Cubic Cs6TaNbSe8 from first principles

Cs6TaNbSe8 was modelled from Rb3TaPo4 (I-43m; itself a constructed crystal) by replacing Rb by Cs, then replacing 50% of the Ta by Nb in an ordered pattern, then replacing Po by Se.

Method
We optimised the atoms and lattice with plane-wave r2SCAN in VASP, keeping the symmetry. We then ran the hybrid HSE06 (VASP) on the result. For comparison we relaxed it with PBEsol (VASP).

Computing times, on virtual CPUs of a shared Intel Xeon server
Method | k-points | One run
r2SCAN (VASP) | 3×3×3 | 5.2 min on 2 CPUs
PBEsol (VASP) | 3×3×3 | 3.8 min on 1 CPU
HLE17 (VASP) | 3×3×3 | 17 min on 2 CPUs
HSE06 (VASP) | 2×2×2 | 3.9 min on 16 CPUs
One run is the wall time to compute the 16-atom cell from scratch, at fixed geometry with those k-points, plus any analysis of its bands, orbitals and charges, which differs between methods.

Optical values are for the mean permittivity over polarisations, from direct transitions, broadened by 0.1 eV or more, and lack excitons, local fields and phonons. They have a k-mesh of their own (4×4×4), which can leave them a few per cent off. For HSE06 they come from the transitions of r2SCAN, all moved by the difference between the direct gaps, which can jump by a few tenths of an eV where that gap changes its k-point or its bands. The onset of absorption is not the band gap. In tests on known crystals, it was typically 23% too low in PBEsol and 8% too low in r2SCAN, but 9% too high with the hybrid HSE06.

Structure
data_Cs6TaNbSe8
_symmetry_space_group_name_H-M 'P-43m'
_symmetry_Int_Tables_number 215
_cell_length_a 8.726
_cell_length_b 8.726
_cell_length_c 8.726
_cell_angle_alpha 90
_cell_angle_beta 90
_cell_angle_gamma 90
loop_
_atom_site_label
_atom_site_fract_x
_atom_site_fract_y
_atom_site_fract_z
Cs1 0 0 0.5
Cs2 0 0.5 0.5
Nb1 0 0 0
Ta1 0.5 0.5 0.5
Se1 0.1597 0.1597 0.1597
Se2 0.3406 0.3406 0.6594

Stability
At 0 K, PBEsol finds it unstable, with imaginary vibration at the zone centre (down to 25i cm⁻¹).

Properties
Band gap (eV): r2SCAN gives 2.42, HSE06 gives 2.94, PBEsol gives 2.06
Formation energy (eV/atom): r2SCAN gives −1.351, PBEsol gives −1.098
Volume per atom (Å³): r2SCAN gives 41.52, PBEsol gives 39.48
Onset of strong absorption (10 per μm), in eV: r2SCAN gives 2.74, HSE06 gives 3.23, PBEsol gives 2.45

In r2SCAN the gap is direct; the valence edge is mainly Se p; the conduction edge is mainly Nb d and Ta d. The machine-learned potential PET-MAD-S 1.6 has no result, as it shrinks the cell's volume by over 3%, and such a cell with this element isn't given.